Relaxed structures from a DFT study of a free-standing 1.04 nm thick (100) film of RuAl (Pm-3m); 7 atomic layers, both faces Al-terminated, with 5.6 F atoms/nm² adsorbed in an ordered layer on the top face

They can include metastable forms, forms that only their symmetry keeps from distorting, and reference structures, such as a clean host or a free molecule. Many lattices were held, and may come from another functional.

A film (8 Al, 1 F and 6 Ru atoms), relaxed in PBEsol:
15
Lattice="2.983 2.983 0 -2.983 2.983 0 0 0 23.9" pbc="T T F"
Al -1.396 1.397 7.584
Al -1.396 4.381 7.583
Ru -2.888 2.889 8.828
Ru 0.095 2.889 8.828
Al -1.395 1.397 10.387
Al -1.396 4.381 10.385
Ru -2.887 2.889 11.841
Ru 0.096 2.889 11.841
Al -1.394 1.397 13.336
Al -1.397 4.38 13.309
Ru -2.887 2.888 14.849
Ru 0.096 2.89 14.849
Al -1.397 4.38 16.113
Al -1.395 1.397 16.31
F -1.384 1.397 17.996

A film (8 Al, 1 F and 6 Ru atoms), relaxed in r2SCAN:
15
Lattice="2.983 2.983 0 -2.983 2.983 0 0 0 23.9" pbc="T T F"
Al 1.44 1.498 7.64
Al 1.44 4.481 7.639
Ru -0.052 2.989 8.871
Ru 2.931 2.989 8.871
Al 1.44 1.498 10.433
Al 1.44 4.481 10.431
Ru -0.052 2.989 11.9
Ru 2.931 2.989 11.9
Al 1.44 1.498 13.407
Al 1.44 4.481 13.378
Ru -0.052 2.989 14.919
Ru 2.931 2.989 14.919
Al 1.44 4.481 16.164
Al 1.44 1.498 16.381
F 1.44 1.498 18.059

A film (8 Al, 1 F and 6 Ru atoms), relaxed in PBEsol:
15
Lattice="2.983 2.983 0 -2.983 2.983 0 0 0 23.9" pbc="T T F"
Al -1.493 4.435 7.606
Al 1.481 4.435 7.606
Ru -0.006 2.943 8.849
Ru -0.006 5.927 8.849
Al -1.51 4.435 10.403
Al 1.497 4.435 10.403
Ru -0.006 2.961 11.86
Ru -0.006 5.909 11.86
Al -1.443 1.452 13.331
Al 1.431 1.452 13.331
Ru -0.006 3.033 14.861
Ru -0.006 5.838 14.861
Al -1.354 1.452 16.229
Al 1.341 1.452 16.229
F -0.006 1.452 17.64

A film (8 Al, 1 F and 6 Ru atoms), relaxed in r2SCAN:
15
Lattice="2.983 2.983 0 -2.983 2.983 0 0 0 23.9" pbc="T T F"
Al -1.499 4.435 7.599
Al 1.486 4.435 7.599
Ru -0.006 2.947 8.833
Ru -0.006 5.923 8.833
Al -1.513 4.435 10.391
Al 1.501 4.435 10.391
Ru -0.006 2.961 11.86
Ru -0.006 5.91 11.86
Al -1.437 1.452 13.341
Al 1.424 1.452 13.341
Ru -0.006 3.036 14.876
Ru -0.006 5.834 14.876
Al -1.343 1.452 16.238
Al 1.33 1.452 16.238
F -0.006 1.452 17.642
